Relaxed point defects in Sm2GeSi (Amm2)

Each is one defect in a periodic cell, named by the atoms that it adds and removes. Nearby atoms may have rearranged, and its site needn't be the most stable one. Unless it was free, the lattice is the bulk crystal's, which may come from another functional.

One Sm vacancy (Ge12Si12Sm23), relaxed in r2SCAN:
47
Lattice="0 0 10.8453 -7.9039 -6.6085 5.4226 15.8077 0 -21.6905" pbc="T T T"
Sm 13.836 0 -18.656
Sm 11.865 -2.184 -16.264
Si 9.88 -4.364 -15.584
Si 13.871 0 -15.604
Ge 7.93 -4.426 -13.951
Ge 11.867 0 -13.9
Ge 15.8 0 -13.865
Sm 9.88 -2.161 -13.233
Sm 7.936 -4.435 -10.861
Sm 11.865 0 -10.845
Si 9.88 -2.217 -10.188
Ge 7.9 -2.206 -8.499
Ge 11.859 -2.206 -8.499
Sm 5.927 -4.398 -7.801
Sm 9.88 -4.398 -7.771
Sm 5.924 0 -7.811
Sm 9.88 0 -7.822
Sm 3.92 -2.174 -5.438
Sm 7.895 -2.184 -5.419
Si 1.976 -4.392 -4.765
Si 5.889 0 -4.759
Si 5.924 -4.375 -4.744
Si 9.88 0 -4.744
Ge -0.004 -4.402 -3.076
Ge 3.956 -4.402 -3.076
Ge 7.892 0 -3.055
Ge 3.96 0 -3.02
Sm 5.929 -2.21 -2.378
Sm 1.976 -2.211 -2.349
Sm -0.009 -4.424 0.004
Sm 3.961 -4.424 0.004
Sm 7.895 0 0
Sm 0.024 0 0.093
Sm 3.928 0 0.093
Si 1.976 -2.245 0.683
Si 5.932 -2.233 0.679
Ge 0.026 -2.183 2.317
Ge 3.926 -2.183 2.317
Sm -1.975 -4.398 3.045
Sm 1.976 -4.447 3.035
Sm 0.032 -2.174 5.407
Si -1.972 -4.375 6.101
Si 1.976 0 6.249
Ge -3.978 -4.426 7.739
Sm -1.977 -2.21 8.467
Sm -3.984 -4.435 10.829
Si -1.98 -2.233 11.524

One Ge vacancy (Ge11Si12Sm24), relaxed in r2SCAN:
47
Lattice="0 0 10.8453 -7.9039 -6.6085 5.4226 15.8077 0 -21.6905" pbc="T T T"
Sm 13.822 0 -18.638
Sm 11.833 -2.189 -16.271
Si 9.885 -4.409 -15.59
Si 13.768 0 -15.582
Ge 7.904 -4.411 -13.898
Ge 11.812 0 -13.945
Sm 9.882 -2.212 -13.223
Sm 7.904 -4.477 -10.805
Sm 7.904 0 -10.842
Sm 11.854 0 -10.838
Si 9.876 -2.229 -10.173
Ge 7.904 -2.263 -8.497
Ge 11.837 -2.213 -8.485
Sm 5.898 -4.459 -7.809
Sm 9.91 -4.459 -7.809
Sm 5.96 0 -7.828
Sm 9.848 0 -7.828
Sm 3.975 -2.189 -5.426
Sm 7.904 -2.222 -5.421
Si 5.976 0 -4.753
Si 9.832 0 -4.753
Si 1.972 -4.379 -4.75
Si 5.923 -4.409 -4.745
Ge 3.933 -4.396 -3.063
Ge 0 -4.346 -3.075
Ge 3.996 0 -3.1
Ge 7.904 0 -3.073
Sm 5.926 -2.212 -2.378
Sm 2.006 -2.149 -2.386
Sm 0 -4.386 0.001
Sm 3.929 -4.419 -0.003
Sm 3.954 0 0.007
Sm 0 0 0.067
Si 1.981 -2.2 0.678
Si 5.932 -2.229 0.673
Ge 0 -2.198 2.37
Ge 3.971 -2.213 2.36
Sm -1.978 -4.397 3.045
Sm 1.978 -4.397 3.045
Sm 1.986 0 3.052
Sm 0 -2.131 5.463
Si -1.972 -4.379 6.095
Si 2.039 0 6.108
Ge -3.933 -4.396 7.783
Sm -2.006 -2.149 8.459
Sm -3.929 -4.419 10.842
Si -1.981 -2.2 11.523

One Si vacancy (Ge12Si11Sm24), relaxed in r2SCAN:
47
Lattice="0 0 10.8453 -7.9039 -6.6085 5.4226 15.8077 0 -21.6905" pbc="T T T"
Sm 13.828 0 -18.648
Sm 11.859 -2.211 -16.263
Si 9.88 -4.412 -15.607
Si 13.795 0 -15.563
Ge 15.759 0 -13.953
Ge 7.898 -4.409 -13.918
Ge 11.809 0 -13.909
Sm 9.88 -2.222 -13.221
Sm 15.8 0 -10.854
Sm 7.854 -4.438 -10.835
Sm 7.936 0 -10.814
Sm 11.824 0 -10.814
Si 9.88 -2.262 -10.162
Ge 7.909 -2.227 -8.49
Ge 11.851 -2.227 -8.49
Sm 9.88 -4.469 -7.828
Sm 5.91 -4.425 -7.796
Sm 5.931 0 -7.803
Sm 9.88 0 -7.795
Sm 4.001 -2.17 -5.413
Sm 7.9 -2.211 -5.418
Si 5.914 -4.4 -4.755
Si 1.976 -4.346 -4.74
Si 5.964 0 -4.717
Si 9.88 0 -4.74
Ge 0.005 -4.382 -3.068
Ge 3.947 -4.382 -3.068
Ge 4 0 -3.108
Ge 7.951 0 -3.063
Sm 5.946 -2.183 -2.374
Sm 1.976 -2.14 -2.405
Sm -0.004 -4.398 0.005
Sm 3.955 -4.398 0.005
Sm 3.96 0 -0.009
Si 1.976 -2.197 0.661
Si 5.941 -2.209 0.668
Ge -0.006 -2.2 2.35
Ge 3.958 -2.2 2.35
Sm -1.958 -4.425 3.049
Sm 1.976 -4.387 3.047
Sm 1.976 0 2.964
Sm -0.05 -2.17 5.432
Si -1.962 -4.4 6.09
Ge -3.946 -4.409 7.772
Sm -1.994 -2.183 8.472
Sm -3.902 -4.438 10.855
Si -1.99 -2.209 11.513
